Relaxed structures from a DFT study of WCl5 adsorbed on bare monoclinic ZrO2(-111)

They can include metastable forms and reference structures, such as a clean host or a free molecule. Learned potentials proposed many of the starting structures, and made any amorphous part.

A slab (Cl5O72WZr36, net moment 1 μB), relaxed in r2SCAN+rVV10 with the first 36 atoms held:
114
Lattice="11.9703 0 0 -4.9808 11.1149 0 0 0 30" pbc="T T F"
O 8.003 3.232 5
O 2.352 6.937 5
O -3.298 10.642 5
O 10.682 0.442 5.446
O 5.032 4.147 5.446
O -0.619 7.852 5.446
O 4.436 0.532 5.537
O -1.214 4.237 5.537
O 5.106 7.942 5.537
O 8.232 0.659 5.926
Zr 9.528 2.347 5.899
O 2.582 4.364 5.926
Zr 3.877 6.052 5.899
O -3.069 8.069 5.926
Zr -1.773 9.757 5.899
O 1.8 2.027 6.142
O 8.12 5.732 6.142
O 2.47 9.437 6.142
Zr 3.832 2.599 6.155
Zr -1.819 6.304 6.155
Zr 4.501 10.009 6.155
Zr 6.307 0.128 6.431
Zr 0.589 0.353 6.428
Zr 0.657 3.833 6.431
Zr 6.909 4.058 6.428
Zr 6.976 7.538 6.431
Zr 1.258 7.763 6.428
O 5.876 2.143 6.948
O 0.226 5.848 6.948
O 6.546 9.553 6.948
O -0.562 2.257 7.149
O 5.758 5.962 7.149
O 0.108 9.667 7.149
O 8.593 3.098 7.498
O 2.943 6.803 7.498
O -2.708 10.508 7.498
O 3.775 2.969 8.137
O -1.873 6.661 8.134
O 4.443 10.358 8.139
O 6.695 0.217 8.509
O 1.048 3.921 8.515
O 7.362 7.624 8.517
O 0.243 0.306 8.739
O 6.562 4.014 8.745
O 0.911 7.713 8.733
Zr -0.107 5.771 9.048
Zr 5.533 2.079 9.069
Zr 6.214 9.485 9.05
O 4.246 0.472 9.181
O -1.397 4.174 9.2
O 4.923 7.882 9.217
Zr -0.267 2.299 9.297
Zr 6.027 6.008 9.323
Zr 0.398 9.712 9.281
Zr 8.623 3.565 9.485
Zr 2.962 7.319 9.507
Zr -2.683 11.025 9.521
O 9.747 1.714 9.581
O 4.089 5.439 9.62
O -1.558 9.138 9.597
Zr -2.836 7.567 9.737
Zr 8.444 0.128 9.761
Zr 2.817 3.818 9.777
O 8.125 5.579 10.045
O 1.778 1.893 10.076
O 2.443 9.307 10.057
O 7.309 1.974 10.296
O 1.653 5.691 10.3
O -4.005 9.392 10.296
O 4.536 2.916 10.669
O -1.084 6.655 10.657
O 5.237 10.354 10.674
O -0.25 2.807 11.323
O 0.412 10.247 11.293
O 6.102 6.507 11.374
O 8.94 3.631 11.635
O 3.277 7.393 11.657
O -2.406 11.039 11.651
O -3.2 7.447 11.832
O 8.099 0.067 11.851
O 2.459 3.751 11.886
Zr 7.876 5.439 12.159
Zr 1.444 1.825 12.377
Zr 7.678 2.068 12.409
O 6.534 3.891 12.407
Zr 2.018 5.775 12.362
Zr 2.079 9.286 12.359
Zr -3.625 9.449 12.386
Zr -1.132 7.03 12.642
O 0.893 7.589 12.587
O 0.225 0.13 12.664
Zr 4.511 3.323 12.719
Zr 5.189 10.723 12.654
O 5.774 1.545 12.882
Zr -1.164 3.539 12.95
O 0.128 5.252 12.943
Zr 5.002 7.31 12.923
O 6.448 8.853 12.938
Zr -0.529 10.985 12.903
O 9.613 1.618 13.208
O 3.921 5.429 13.152
O -2.326 5.469 13.248
O -1.741 9.06 13.241
O 3.31 1.722 13.337
O 3.968 9.187 13.31
O 0.356 2.642 13.815
O 0.989 10.075 13.792
O 6.7 6.045 13.898
Cl 5.047 3.742 15.326
Cl 8.245 3.689 15.269
W 6.755 5.505 15.629
Cl 4.975 7.267 15.632
Cl 8.488 6.958 16.111
Cl 6.29 5.27 17.849

A slab (Cl5O72WZr36, net moment 1 μB), relaxed in r2SCAN+rVV10 with the first 36 atoms held:
114
Lattice="11.9703 0 0 -4.9808 11.1149 0 0 0 30" pbc="T T F"
O 8.003 3.232 5
O 2.352 6.937 5
O -3.298 10.642 5
O 10.682 0.442 5.446
O 5.032 4.147 5.446
O -0.619 7.852 5.446
O 4.436 0.532 5.537
O -1.214 4.237 5.537
O 5.106 7.942 5.537
O 8.232 0.659 5.926
Zr 9.528 2.347 5.899
O 2.582 4.364 5.926
Zr 3.877 6.052 5.899
O -3.069 8.069 5.926
Zr -1.773 9.757 5.899
O 1.8 2.027 6.142
O 8.12 5.732 6.142
O 2.47 9.437 6.142
Zr 3.832 2.599 6.155
Zr -1.819 6.304 6.155
Zr 4.501 10.009 6.155
Zr 6.307 0.128 6.431
Zr 0.589 0.353 6.428
Zr 0.657 3.833 6.431
Zr 6.909 4.058 6.428
Zr 6.976 7.538 6.431
Zr 1.258 7.763 6.428
O 5.876 2.143 6.948
O 0.226 5.848 6.948
O 6.546 9.553 6.948
O -0.562 2.257 7.149
O 5.758 5.962 7.149
O 0.108 9.667 7.149
O 8.593 3.098 7.498
O 2.943 6.803 7.498
O -2.708 10.508 7.498
O 3.774 2.959 8.142
O -1.887 6.63 8.132
O 4.442 10.362 8.141
O 6.695 0.214 8.516
O 1.039 3.907 8.522
O 7.357 7.623 8.503
O 0.246 0.313 8.739
O 6.563 4.005 8.735
O 0.912 7.713 8.733
Zr 5.533 2.074 9.057
Zr -0.095 5.773 9.058
Zr 6.203 9.477 9.052
O 4.255 0.471 9.204
O 4.917 7.887 9.219
Zr -0.29 2.296 9.331
O -1.384 4.168 9.283
Zr 6.05 5.999 9.285
Zr 0.398 9.698 9.287
Zr 8.611 3.598 9.512
Zr 2.958 7.298 9.53
Zr -2.679 10.99 9.476
O 9.724 1.724 9.577
O 4.103 5.431 9.594
O -1.568 9.136 9.558
Zr -2.856 7.54 9.742
Zr 8.449 0.121 9.762
Zr 2.813 3.865 9.769
O 1.801 1.885 10.069
O 8.101 5.585 10.068
O 2.457 9.288 10.072
O 7.301 1.983 10.31
O 1.658 5.683 10.29
O -4.011 9.387 10.288
O -1.092 6.712 10.618
O 4.571 2.95 10.678
O 5.259 10.39 10.673
O 6.078 6.537 11.293
O 0.415 10.187 11.31
O -0.276 2.609 11.418
O -2.415 11.023 11.599
O 8.94 3.633 11.682
O 3.22 7.318 11.689
O -3.187 7.474 11.838
O 8.103 0.028 11.854
O 2.452 3.736 11.866
Zr 1.545 1.725 12.197
Zr 7.679 2.029 12.393
Zr 7.723 5.561 12.366
Zr 2.113 9.214 12.371
Zr -3.619 9.469 12.386
Zr 2.021 5.739 12.473
O 6.558 3.858 12.608
O -0.003 5.137 12.563
Zr -1.148 6.994 12.604
O 0.863 7.538 12.64
Zr 4.526 3.294 12.681
Zr 5.193 10.716 12.661
O 0.278 0.203 12.788
Zr -1.314 3.612 12.915
Zr 5.122 7.253 12.899
O 6.435 8.956 12.852
Zr -0.496 10.913 12.928
O 5.794 1.522 12.956
O 9.58 1.621 13.233
O 3.33 1.654 13.231
O 4.013 5.331 13.156
O -1.74 9.082 13.248
O -2.371 5.488 13.311
O 3.994 9.156 13.339
O 6.658 6.382 13.794
O 1.03 10.036 13.805
O 0.755 2.875 13.924
Cl 1.505 5.627 15.093
Cl -1.392 3.614 15.534
W 1.109 3.201 15.674
Cl 3.415 3.069 15.811
Cl 0.859 0.996 16.272
Cl 0.789 3.985 17.797

A slab (Cl5O72WZr36, net moment 1 μB), relaxed in r2SCAN+rVV10 with the first 36 atoms held:
114
Lattice="11.9703 0 0 -4.9808 11.1149 0 0 0 30" pbc="T T F"
O 8.003 3.232 5
O 2.352 6.937 5
O -3.298 10.642 5
O 10.682 0.442 5.446
O 5.032 4.147 5.446
O -0.619 7.852 5.446
O 4.436 0.532 5.537
O -1.214 4.237 5.537
O 5.106 7.942 5.537
O 8.232 0.659 5.926
Zr 9.528 2.347 5.899
O 2.582 4.364 5.926
Zr 3.877 6.052 5.899
O -3.069 8.069 5.926
Zr -1.773 9.757 5.899
O 1.8 2.027 6.142
O 8.12 5.732 6.142
O 2.47 9.437 6.142
Zr 3.832 2.599 6.155
Zr -1.819 6.304 6.155
Zr 4.501 10.009 6.155
Zr 6.307 0.128 6.431
Zr 0.589 0.353 6.428
Zr 0.657 3.833 6.431
Zr 6.909 4.058 6.428
Zr 6.976 7.538 6.431
Zr 1.258 7.763 6.428
O 5.876 2.143 6.948
O 0.226 5.848 6.948
O 6.546 9.553 6.948
O -0.562 2.257 7.149
O 5.758 5.962 7.149
O 0.108 9.667 7.149
O 8.593 3.098 7.498
O 2.943 6.803 7.498
O -2.708 10.508 7.498
O 3.775 2.95 8.142
O -1.866 6.678 8.134
O 4.44 10.384 8.142
O 6.694 0.204 8.529
O 1.057 3.92 8.507
O 7.36 7.63 8.504
O 0.24 0.306 8.738
O 6.561 4.011 8.735
O 0.92 7.731 8.74
Zr -0.103 5.767 9.048
Zr 5.539 2.083 9.084
Zr 6.189 9.484 9.059
O 4.255 0.455 9.235
O -1.407 4.192 9.16
O 4.907 7.884 9.167
Zr -0.267 2.309 9.28
Zr 6.046 6 9.284
Zr 0.386 9.721 9.315
Zr 8.613 3.618 9.505
Zr 2.966 7.299 9.486
Zr -2.694 11.007 9.499
O 9.76 1.739 9.617
O 4.096 5.431 9.612
O -1.559 9.135 9.609
Zr -2.854 7.534 9.744
Zr 8.473 0.154 9.776
Zr 2.829 3.815 9.784
O 8.106 5.608 10.039
O 1.788 1.88 10.071
O 2.446 9.307 10.103
O 7.322 1.981 10.294
O 1.643 5.687 10.294
O -4.02 9.376 10.29
O 4.547 2.898 10.684
O -1.066 6.663 10.669
O 5.214 10.327 10.692
O -0.175 2.95 11.257
O 6.104 6.6 11.281
O 0.431 10.182 11.43
O 8.935 3.711 11.645
O 3.226 7.344 11.603
O -2.41 10.991 11.63
O -3.188 7.454 11.846
O 8.102 0.058 11.895
O 2.495 3.812 11.889
Zr 1.408 1.867 12.323
O 6.48 3.876 12.34
Zr 7.763 5.539 12.344
Zr 2.215 9.188 12.263
Zr 7.8 2.116 12.39
Zr 2.031 5.798 12.371
Zr -3.675 9.44 12.365
O 0.227 0.172 12.569
Zr -1.132 7.022 12.646
Zr 5.177 10.731 12.722
Zr 4.521 3.406 12.77
O 0.919 7.679 12.766
O 9.802 1.68 12.911
Zr -1.159 3.599 12.884
O 0.135 5.311 12.889
Zr 5.156 7.236 12.908
Zr -0.744 10.936 12.879
O 6.457 8.96 13.021
O 5.879 1.477 13.12
O 3.343 1.714 13.088
O 3.991 9.038 13.243
O -1.739 9.078 13.226
O 3.916 5.434 13.262
O -2.314 5.492 13.336
O 0.373 2.702 13.766
O 6.664 6.306 13.782
O 1.364 10.309 14.066
Cl 7.925 2.899 14.895
W 6.451 0.793 14.962
Cl 8.788 0.012 15.21
Cl 4.953 3.002 15.336
Cl 4.104 0.012 15.438
Cl 6.587 0.811 17.25

A slab (Cl5O72WZr36, net moment 1 μB), relaxed in r2SCAN+rVV10 with the first 36 atoms held:
114
Lattice="11.9703 0 0 -4.9808 11.1149 0 0 0 30" pbc="T T F"
O 8.003 3.232 5
O 2.352 6.937 5
O -3.298 10.642 5
O 10.682 0.442 5.446
O 5.032 4.147 5.446
O -0.619 7.852 5.446
O 4.436 0.532 5.537
O -1.214 4.237 5.537
O 5.106 7.942 5.537
O 8.232 0.659 5.926
Zr 9.528 2.347 5.899
O 2.582 4.364 5.926
Zr 3.877 6.052 5.899
O -3.069 8.069 5.926
Zr -1.773 9.757 5.899
O 1.8 2.027 6.142
O 8.12 5.732 6.142
O 2.47 9.437 6.142
Zr 3.832 2.599 6.155
Zr -1.819 6.304 6.155
Zr 4.501 10.009 6.155
Zr 6.307 0.128 6.431
Zr 0.589 0.353 6.428
Zr 0.657 3.833 6.431
Zr 6.909 4.058 6.428
Zr 6.976 7.538 6.431
Zr 1.258 7.763 6.428
O 5.876 2.143 6.948
O 0.226 5.848 6.948
O 6.546 9.553 6.948
O -0.562 2.257 7.149
O 5.758 5.962 7.149
O 0.108 9.667 7.149
O 8.593 3.098 7.498
O 2.943 6.803 7.498
O -2.708 10.508 7.498
O 3.776 2.97 8.143
O -1.874 6.664 8.136
O 4.454 10.398 8.126
O 6.694 0.23 8.514
O 1.047 3.92 8.515
O 7.371 7.629 8.506
O 0.24 0.31 8.733
O 6.559 4.015 8.737
O 0.911 7.713 8.757
Zr 5.526 2.075 9.056
Zr -0.091 5.777 9.057
Zr 6.218 9.477 9.051
O 4.254 0.46 9.195
O -1.397 4.167 9.193
O 4.914 7.888 9.16
Zr -0.297 2.303 9.275
Zr 6.047 6.025 9.303
Zr 0.409 9.712 9.323
Zr 8.601 3.625 9.493
Zr 2.964 7.311 9.524
Zr -2.67 10.962 9.485
O 9.745 1.739 9.624
O 4.106 5.433 9.592
O -1.54 9.114 9.611
Zr 8.448 0.136 9.742
Zr 2.821 3.881 9.774
Zr -2.86 7.533 9.764
O 1.794 1.883 10.012
O 2.479 9.318 10.048
O 8.091 5.604 10.071
O 7.296 2.007 10.308
O 1.661 5.67 10.311
O -3.99 9.393 10.294
O 5.202 10.335 10.628
O 4.535 2.909 10.687
O -1.148 6.563 10.661
O 6.101 6.628 11.297
O 0.481 10.246 11.336
O -0.212 2.833 11.378
O 8.963 3.658 11.624
O 3.279 7.369 11.633
O -2.345 11.062 11.629
O 8.154 0.101 11.864
O 2.435 3.715 11.903
O -3.175 7.509 11.88
Zr 1.556 1.745 12.081
O 0.19 0.287 12.33
O 0.838 7.557 12.336
Zr 2.169 9.191 12.337
Zr 7.674 2.067 12.384
Zr 7.7 5.638 12.38
Zr -3.589 9.511 12.443
Zr 2.068 5.784 12.483
O 6.583 3.886 12.568
Zr -1.112 7.017 12.623
Zr 5.219 10.757 12.59
Zr 4.563 3.334 12.683
Zr -1.345 3.63 12.81
O 4.159 5.302 12.858
Zr 5.074 7.31 12.946
O 6.469 9.019 12.858
O 5.797 1.54 12.972
O 0.134 5.162 12.988
Zr -0.408 10.851 13.05
O -1.616 9.026 13.197
O 9.629 1.793 13.298
O -2.357 5.444 13.318
O 4.06 9.237 13.262
O 3.248 1.632 13.374
O 6.646 6.421 13.813
O 1.133 9.961 13.818
O 0.915 2.41 14.156
Cl 2.73 6.987 14.663
Cl -3.789 10.633 15
W 2.232 1.749 15.168
Cl 3.604 3.65 15.388
Cl 4.148 0.36 15.762
Cl 1.485 1.916 17.311
